Relaxed crystal structures

Hf4Nb2O13 (Ima2), relaxed in r2SCAN:
{"group": "Ima2", "cell": {"a": 30.833, "b": 4.928, "c": 5.273}, "sites": [["Hf", "4a", 0, 0, 0.21], ["Hf", "8c", 0.0845, 0.9895, 0.7869], ["Nb", "8c", 0.1694, 0.986, 0.2062], ["Hf", "4b", 0.25, 0.9938, 0.7903], ["O", "8c", 0.0346, 0.2802, 0.4071], ["O", "8c", 0.1133, 0.3326, 0.633], ["O", "8c", 0.1835, 0.3294, 0.3657], ["O", "4b", 0.25, 0.379, 0.6588], ["O", "8c", 0.047, 0.7571, 0.5559], ["O", "8c", 0.1303, 0.7886, 0.4562], ["O", "8c", 0.2076, 0.8012, 0.5051]]}

Hf4Nb2O13 (Ima2), no spin, relaxed in r2SCAN:
{"group": "Ima2", "cell": {"a": 30.889, "b": 4.904, "c": 5.313}, "sites": [["Nb", "4a", 0, 0, 0.21], ["Hf", "8c", 0.0886, 0.9818, 0.8128], ["Hf", "8c", 0.1699, 0.988, 0.2359], ["Nb", "4b", 0.25, 0.9888, 0.8206], ["O", "8c", 0.0308, 0.2737, 0.3878], ["O", "8c", 0.1106, 0.3198, 0.6388], ["O", "8c", 0.1849, 0.3626, 0.3773], ["O", "4b", 0.25, 0.346, 0.6674], ["O", "8c", 0.0468, 0.7317, 0.5931], ["O", "8c", 0.1285, 0.7992, 0.5087], ["O", "8c", 0.2117, 0.8056, 0.5359]]}

CaThNb2O8 (C2), relaxed in r2SCAN:
{"group": "I2", "cell": {"a": 5.426, "b": 11.206, "c": 5.159, "beta": 94.08}, "sites": [["Ca", "2a", 0, 0.628, 0], ["Th", "2b", 0, 0.3698, 0.5], ["Nb", "2a", 0, 0.1063, 0], ["Nb", "2b", 0, 0.8937, 0.5], ["O", "4c", 0.2377, 0.0292, 0.7994], ["O", "4c", 0.7558, 0.9645, 0.7022], ["O", "4c", 0.153, 0.2083, 0.244], ["O", "4c", 0.8413, 0.7916, 0.259]]}

TaNb2B3O12 (I41/amd), relaxed in r2SCAN:
{"group": "I4_1/amd", "origin": 1, "cell": {"a": 6.232, "c": 16.432}, "sites": [["Ta", "4a", 0, 0, 0], ["Nb", "8e", 0, 0, 0.3335], ["B", "4b", 0, 0, 0.5], ["B", "8e", 0, 0, 0.1668], ["O", "16h", 0, 0.3214, 0.025], ["O", "16h", 0, 0.322, 0.3582], ["O", "16h", 0, 0.3218, 0.6917]]}

NbBO4 (I41/a), relaxed in r2SCAN:
{"group": "I4_1/a", "origin": 2, "cell": {"a": 4.384, "c": 10.203}, "sites": [["B", "4a", 0, 0.25, 0.125], ["Nb", "4b", 0, 0.25, 0.625], ["O", "16f", 0.1557, -0.003, 0.1971]]}

LuNbO4 (I41/a), relaxed in r2SCAN:
{"group": "I4_1/a", "origin": 2, "cell": {"a": 5.134, "c": 10.816}, "sites": [["Nb", "4a", 0, 0.25, 0.125], ["Lu", "4b", 0, 0.25, 0.625], ["O", "16f", 0.1828, 0.9976, 0.2155]]}

Lu3TaNb2O12 (C2/c), relaxed in r2SCAN:
{"group": "I2/c", "cell": {"a": 5.221, "b": 32.5, "c": 5.042, "beta": 94.4}, "sites": [["Lu", "4e", 0, 0.2095, 0.25], ["Lu", "4e", 0, 0.5434, 0.25], ["Lu", "4e", 0, 0.8764, 0.25], ["Ta", "4e", 0, 0.0352, 0.25], ["Nb", "4e", 0, 0.3694, 0.25], ["Nb", "4e", 0, 0.7027, 0.25], ["O", "8f", 0.2471, 0.0105, 0.032], ["O", "8f", 0.2493, 0.3441, 0.0405], ["O", "8f", 0.2497, 0.6774, 0.0405], ["O", "8f", 0.1636, 0.0705, 0.4993], ["O", "8f", 0.1632, 0.4039, 0.503], ["O", "8f", 0.1634, 0.7372, 0.5021]]}
